Relaxed structures: P-4m2 InGaAs2(100) [zincblende (110)] on P-3m1 ZrSe2(0001)

5 cells of InGaAs2(100) on 10 of ZrSe2(0001), with [021] along [5-4-10]; the film is strained by +5.0% and −2.9% in the plane and −1.2% along its normal. The learned potential PET-MAD placed the film on the substrate, for up to three pairs of terminations. DFT then relaxed up to 6 Å on each side of the interface, with the rest of the substrate held and the rest of the film rigid, and the same atoms of each slab alone.

The strained slab of P-4m2 InGaAs2(100) [zincblende (110)] alone (60 As, 30 Ga and 30 In atoms), relaxed in r2SCAN+rVV10:
120
Lattice="-1.898 9.862 0 -11.3877 -6.5747 0 0 0 36" pbc="T T F"
As -11.416 -5.849 6.569
As -7.241 -1.247 6.569
As -10.277 1.383 6.569
As -3.065 3.355 6.569
As -6.102 5.986 6.57
In -6.68 -3.662 7.224
In -9.716 -1.032 7.224
In -2.504 0.94 7.224
In -12.753 1.598 7.224
In -5.541 3.57 7.224
Ga -10.595 -4.962 8.716
Ga -6.42 -0.36 8.716
Ga -9.457 2.27 8.716
Ga -2.244 4.242 8.716
Ga -5.281 6.872 8.716
As -11.151 -2.561 8.753
As -3.939 -0.589 8.753
As -6.976 2.041 8.753
As -10.013 4.671 8.753
As -2.8 6.643 8.753
In -6.964 -3.972 10.825
As -7.356 -1.378 10.807
In -10 -1.342 10.825
In -2.788 0.63 10.825
As -0.144 0.595 10.807
As -10.393 1.252 10.807
As -3.181 3.224 10.807
In -5.825 3.26 10.825
As -6.217 5.854 10.807
In -1.649 7.863 10.825
Ga -10.591 -4.949 12.851
As -11.15 -2.551 12.851
As -3.937 -0.579 12.851
Ga -6.416 -0.347 12.851
As -6.974 2.051 12.851
Ga -9.453 2.283 12.851
Ga -2.24 4.256 12.851
As -10.011 4.681 12.851
As -2.799 6.653 12.851
Ga -5.277 6.886 12.851
In -6.966 -3.983 14.891
In -10.003 -1.353 14.891
As -7.367 -1.402 14.892
In -2.791 0.619 14.891
As -0.155 0.57 14.892
As -10.404 1.228 14.892
In -5.827 3.249 14.891
As -3.192 3.2 14.892
As -6.229 5.83 14.892
In -1.652 7.851 14.891
Ga -10.591 -4.949 16.931
As -11.15 -2.551 16.932
As -3.937 -0.579 16.932
Ga -6.416 -0.347 16.931
As -6.974 2.051 16.932
Ga -9.453 2.283 16.931
Ga -2.24 4.256 16.931
As -10.011 4.681 16.932
As -2.799 6.653 16.932
Ga -5.277 6.886 16.931
In -6.966 -3.983 18.972
In -10.003 -1.353 18.972
As -7.367 -1.402 18.973
In -2.791 0.619 18.972
As -0.155 0.57 18.973
As -10.404 1.228 18.973
In -5.827 3.249 18.972
As -3.192 3.2 18.973
As -6.229 5.83 18.973
In -1.652 7.851 18.972
Ga -10.591 -4.949 21.012
As -11.15 -2.551 21.012
As -3.937 -0.579 21.012
Ga -6.416 -0.347 21.012
As -6.974 2.051 21.012
Ga -9.453 2.283 21.012
Ga -2.24 4.256 21.012
As -10.011 4.681 21.012
As -2.799 6.653 21.012
Ga -5.277 6.886 21.012
In -6.966 -3.983 23.052
In -10.003 -1.353 23.052
As -7.367 -1.402 23.053
In -2.791 0.619 23.052
As -0.155 0.57 23.053
As -10.404 1.228 23.053
In -5.827 3.249 23.052
As -3.192 3.2 23.053
As -6.229 5.83 23.053
In -1.652 7.851 23.052
Ga -10.567 -4.946 25.063
As -11.116 -2.539 25.127
As -3.904 -0.566 25.127
Ga -6.391 -0.343 25.063
As -6.941 2.064 25.127
Ga -9.428 2.286 25.063
Ga -2.216 4.259 25.063
As -9.977 4.694 25.127
As -2.765 6.666 25.127
Ga -5.253 6.889 25.063
As -7.379 -1.417 27.084
As -0.167 0.556 27.084
As -10.416 1.213 27.084
As -3.204 3.186 27.084
As -6.241 5.816 27.084
In -6.983 -4 27.272
In -10.02 -1.37 27.272
In -2.808 0.602 27.272
In -5.844 3.232 27.272
In -1.669 7.834 27.272
Ga -10.311 -4.666 28.678
Ga -6.136 -0.063 28.678
Ga -9.172 2.567 28.678
Ga -1.96 4.539 28.678
Ga -4.997 7.169 28.678
As -11.077 -2.491 29.45
As -3.865 -0.518 29.45
As -6.901 2.112 29.45
As -9.938 4.742 29.45
As -2.726 6.714 29.45

The interface (60 As, 30 Ga, 30 In, 80 Se and 40 Zr atoms), relaxed in r2SCAN+rVV10:
240
Lattice="-1.898 9.862 0 -11.3877 -6.5747 0 0 0 61.44" pbc="T T F"
Se -11.386 -2.192 6.909
Se -7.59 -2.192 6.909
Se -9.488 1.095 6.909
Se -5.692 1.095 6.909
Se -1.897 1.095 6.909
Se -11.386 4.383 6.909
Se -7.59 4.383 6.909
Se -3.795 4.383 6.909
Se -5.692 7.67 6.909
Se -1.897 7.67 6.909
Zr -9.495 -3.296 8.471
Zr -11.393 -0.009 8.471
Zr -7.597 -0.009 8.471
Zr -3.801 -0.009 8.471
Zr -9.495 3.279 8.471
Zr -5.699 3.279 8.471
Zr -1.903 3.279 8.471
Zr -7.597 6.566 8.471
Zr -3.801 6.566 8.471
Zr -1.903 9.853 8.471
Se -11.389 -4.382 10.028
Se -7.593 -4.382 10.028
Se -9.491 -1.094 10.028
Se -5.695 -1.095 10.028
Se -1.899 -1.095 10.028
Se -11.389 2.193 10.028
Se -7.593 2.193 10.028
Se -3.797 2.193 10.028
Se -5.695 5.48 10.028
Se -1.899 5.48 10.028
Se -9.49 -5.479 13.047
Se -11.388 -2.192 13.047
Se -7.592 -2.192 13.047
Se -3.796 -2.192 13.047
Se -9.49 1.096 13.047
Se -5.694 1.096 13.047
Se -1.898 1.096 13.047
Se -7.592 4.383 13.047
Se -3.796 4.383 13.047
Se -1.898 7.671 13.047
Zr -9.49 -3.287 14.615
Zr -5.694 -3.287 14.615
Zr -11.388 0 14.615
Zr -7.592 0 14.615
Zr -3.796 0 14.615
Zr 0 0 14.615
Zr -9.49 3.287 14.615
Zr -5.694 3.287 14.615
Zr -1.898 3.287 14.615
Zr -3.796 6.575 14.615
Se -11.388 -4.383 16.182
Se -7.592 -4.383 16.182
Se -9.49 -1.096 16.182
Se -5.694 -1.096 16.182
Se -1.898 -1.096 16.182
Se -11.388 2.192 16.182
Se -7.592 2.192 16.182
Se -3.796 2.192 16.182
Se -5.694 5.479 16.182
Se -1.898 5.479 16.182
Se -9.49 -5.479 19.24
Se -11.388 -2.192 19.24
Se -7.592 -2.192 19.24
Se -3.796 -2.192 19.24
Se -9.49 1.096 19.24
Se -5.694 1.096 19.24
Se -1.898 1.096 19.24
Se -7.592 4.383 19.24
Se -3.796 4.383 19.24
Se -1.898 7.671 19.24
Zr -9.49 -3.287 20.807
Zr -5.694 -3.287 20.807
Zr -11.388 0 20.807
Zr -7.592 0 20.807
Zr -3.796 0 20.807
Zr 0 0 20.807
Zr -9.49 3.287 20.807
Zr -5.694 3.287 20.807
Zr -1.898 3.287 20.807
Zr -3.796 6.575 20.807
Se -11.388 -4.383 22.375
Se -7.592 -4.383 22.375
Se -9.49 -1.096 22.375
Se -5.694 -1.096 22.375
Se -1.898 -1.096 22.375
Se -11.388 2.192 22.375
Se -7.592 2.192 22.375
Se -3.796 2.192 22.375
Se -5.694 5.479 22.375
Se -1.898 5.479 22.375
Se -9.491 -5.48 25.405
Se -11.375 -2.188 25.421
Se -7.607 -2.203 25.364
Se -9.512 1.09 25.381
Se -5.66 1.106 25.369
Se -1.872 1.102 25.409
Se -7.58 4.387 25.363
Se -3.77 4.391 25.4
Se -5.659 7.673 25.386
Se -1.879 7.677 25.423
Zr -5.689 -3.282 26.914
Zr -7.583 0.006 26.903
Zr -3.784 0.004 26.947
Zr -9.471 3.289 26.939
Zr -5.686 3.292 26.939
Zr -9.472 -3.293 26.976
Zr -11.375 -0.007 26.993
Zr -13.273 3.284 26.992
Zr -1.885 3.289 26.977
Zr -3.782 6.577 26.97
Se -11.367 -4.383 28.542
Se -9.45 -1.088 28.544
Se -5.7 -1.096 28.456
Se -1.901 -1.092 28.548
Se -7.574 2.188 28.462
Se -3.793 2.191 28.542
Se -9.458 5.478 28.516
Se -5.704 5.48 28.515
Se -1.89 5.479 28.543
Se -11.355 2.197 28.553
As -0.896 3.715 31.643
As -11.159 4.364 31.634
As -3.926 6.34 31.632
As -5.058 -0.883 31.683
As -8.128 1.719 31.689
Ga -11.526 -5.038 32.409
Ga -7.34 -0.452 32.432
Ga -10.408 2.19 32.412
Ga -3.169 4.165 32.402
Ga -6.191 6.792 32.41
In -8.195 -4.385 33.806
In -11.233 -1.751 33.82
In -7.046 2.858 33.834
In -2.882 7.448 33.816
In -4.003 0.229 33.853
As -8.6 -1.809 34.009
As -1.374 0.169 34.005
As -11.641 0.827 34.007
As -4.414 2.808 34.001
As -7.458 5.436 33.993
As -11.187 4.311 35.95
As -5.123 -0.952 35.964
Ga -7.601 -0.723 36.022
Ga -0.381 1.249 36.021
As -8.157 1.68 35.958
Ga -10.637 1.908 36.02
As -0.943 3.652 35.955
Ga -3.422 3.883 36.021
As -3.983 6.285 35.954
Ga -6.463 6.507 36.018
In -8.169 -4.361 38.025
As -8.57 -1.78 38.026
In -11.205 -1.731 38.025
In -3.993 0.241 38.025
As -1.358 0.192 38.026
As -11.607 0.85 38.026
As -4.394 2.822 38.026
In -7.03 2.871 38.025
As -7.431 5.452 38.026
In -2.854 7.473 38.025
As -5.14 -0.957 40.066
Ga -7.618 -0.725 40.066
Ga -0.406 1.248 40.066
As -8.177 1.673 40.066
Ga -10.655 1.905 40.066
As -0.965 3.645 40.066
Ga -3.443 3.878 40.066
As -11.213 4.303 40.066
As -4.001 6.275 40.066
Ga -6.48 6.508 40.066
In -8.169 -4.361 42.106
As -8.57 -1.78 42.107
In -11.205 -1.731 42.106
In -3.993 0.241 42.106
As -1.358 0.192 42.107
As -11.607 0.85 42.107
As -4.394 2.822 42.107
In -7.03 2.871 42.106
As -7.431 5.452 42.107
In -2.854 7.473 42.106
As -5.14 -0.957 44.147
Ga -7.618 -0.725 44.146
Ga -0.406 1.248 44.146
As -8.177 1.673 44.147
Ga -10.655 1.905 44.146
As -0.965 3.645 44.147
Ga -3.443 3.878 44.146
As -11.213 4.303 44.147
As -4.001 6.275 44.147
Ga -6.48 6.508 44.146
In -8.169 -4.361 46.187
As -8.57 -1.78 46.187
In -11.205 -1.731 46.187
In -3.993 0.241 46.187
As -1.358 0.192 46.187
As -11.607 0.85 46.187
As -4.394 2.822 46.187
In -7.03 2.871 46.187
As -7.431 5.452 46.187
In -2.854 7.473 46.187
As -5.14 -0.957 48.227
Ga -7.618 -0.725 48.227
Ga -0.406 1.248 48.227
As -8.177 1.673 48.227
Ga -10.655 1.905 48.227
As -0.965 3.645 48.227
Ga -3.443 3.878 48.227
As -11.213 4.303 48.227
As -4.001 6.275 48.227
Ga -6.48 6.508 48.227
In -8.163 -4.354 50.248
In -11.199 -1.724 50.248
In -3.987 0.248 50.248
In -7.024 2.878 50.248
In -2.848 7.481 50.248
As -8.549 -1.755 50.278
As -1.336 0.217 50.278
As -11.585 0.875 50.278
As -4.373 2.847 50.278
As -7.41 5.477 50.278
As -5.131 -0.962 52.329
As -8.168 1.668 52.329
As -0.956 3.641 52.329
As -11.205 4.298 52.329
As -3.993 6.271 52.329
Ga -7.615 -0.729 52.377
Ga -0.403 1.244 52.377
Ga -10.652 1.901 52.377
Ga -3.439 3.874 52.377
Ga -6.476 6.503 52.377
In -7.878 -4.04 53.867
In -10.915 -1.41 53.867
In -3.703 0.562 53.867
In -6.739 3.192 53.867
In -2.564 7.795 53.867
As -8.437 -1.623 54.528
As -1.225 0.349 54.528
As -11.474 1.007 54.528
As -4.262 2.979 54.528
As -7.298 5.609 54.528

The strained slab of P-4m2 InGaAs2(100) [zincblende (110)] alone (60 As, 30 Ga and 30 In atoms), relaxed in r2SCAN+rVV10:
120
Lattice="-1.898 9.862 0 -11.3877 -6.5747 0 0 0 36" pbc="T T F"
As -5.073 -0.895 6.56
As -8.111 1.735 6.56
As -0.897 3.707 6.559
As -11.147 4.366 6.559
As -3.934 6.336 6.56
Ga -11.512 -5.034 7.344
Ga -7.336 -0.431 7.344
Ga -10.374 2.2 7.344
Ga -3.16 4.17 7.344
Ga -6.197 6.8 7.344
In -8.189 -4.379 8.734
In -11.226 -1.749 8.734
In -4.014 0.222 8.734
In -7.051 2.853 8.734
In -2.874 7.455 8.734
As -8.593 -1.799 8.922
As -1.381 0.172 8.923
As -11.629 0.83 8.923
As -4.418 2.802 8.923
As -7.454 5.432 8.923
As -5.117 -0.948 10.869
Ga -7.598 -0.723 10.941
Ga -0.386 1.25 10.941
As -8.154 1.682 10.869
Ga -10.635 1.908 10.941
As -0.941 3.654 10.869
Ga -3.422 3.879 10.941
As -11.191 4.312 10.869
As -3.978 6.284 10.869
Ga -6.458 6.51 10.942
In -8.171 -4.361 12.944
As -8.572 -1.78 12.945
In -11.208 -1.731 12.944
In -3.996 0.241 12.944
As -1.36 0.192 12.945
As -11.609 0.85 12.945
As -4.397 2.822 12.945
In -7.032 2.871 12.944
As -7.434 5.452 12.945
In -2.857 7.473 12.944
As -5.142 -0.957 14.985
Ga -7.621 -0.724 14.985
Ga -0.409 1.248 14.985
As -8.179 1.673 14.985
Ga -10.658 1.905 14.985
As -0.967 3.645 14.985
Ga -3.445 3.878 14.985
As -11.216 4.303 14.985
As -4.004 6.275 14.985
Ga -6.482 6.508 14.985
In -8.171 -4.361 17.025
As -8.572 -1.78 17.026
In -11.208 -1.731 17.025
In -3.996 0.241 17.025
As -1.36 0.192 17.026
As -11.609 0.85 17.026
As -4.397 2.822 17.026
In -7.032 2.871 17.025
As -7.434 5.452 17.026
In -2.857 7.473 17.025
As -5.142 -0.957 19.066
Ga -7.621 -0.724 19.065
Ga -0.409 1.248 19.065
As -8.179 1.673 19.066
Ga -10.658 1.905 19.065
As -0.967 3.645 19.066
Ga -3.445 3.878 19.065
As -11.216 4.303 19.066
As -4.004 6.275 19.066
Ga -6.482 6.508 19.065
In -8.171 -4.361 21.106
As -8.572 -1.78 21.107
In -11.208 -1.731 21.106
In -3.996 0.241 21.106
As -1.36 0.192 21.107
As -11.609 0.85 21.107
As -4.397 2.822 21.107
In -7.032 2.871 21.106
As -7.434 5.452 21.107
In -2.857 7.473 21.106
As -5.142 -0.957 23.146
Ga -7.621 -0.724 23.146
Ga -0.409 1.248 23.146
As -8.179 1.673 23.146
Ga -10.658 1.905 23.146
As -0.967 3.645 23.146
Ga -3.445 3.878 23.146
As -11.216 4.303 23.146
As -4.004 6.275 23.146
Ga -6.482 6.508 23.146
In -8.165 -4.354 25.168
As -8.551 -1.755 25.197
In -11.202 -1.724 25.168
In -3.99 0.249 25.168
As -1.339 0.217 25.197
As -11.588 0.875 25.197
As -4.375 2.847 25.197
In -7.026 2.878 25.168
As -7.412 5.477 25.197
In -2.851 7.481 25.168
As -5.134 -0.961 27.248
As -8.17 1.668 27.248
As -0.958 3.641 27.248
As -11.207 4.298 27.248
As -3.995 6.271 27.248
Ga -7.617 -0.729 27.297
Ga -0.405 1.244 27.297
Ga -10.654 1.901 27.297
Ga -3.442 3.874 27.297
Ga -6.479 6.503 27.297
In -7.88 -4.04 28.786
In -10.917 -1.41 28.786
In -3.705 0.562 28.786
In -6.742 3.192 28.786
In -2.566 7.795 28.786
As -8.44 -1.623 29.447
As -1.227 0.349 29.447
As -11.476 1.007 29.447
As -4.264 2.979 29.447
As -7.301 5.609 29.447
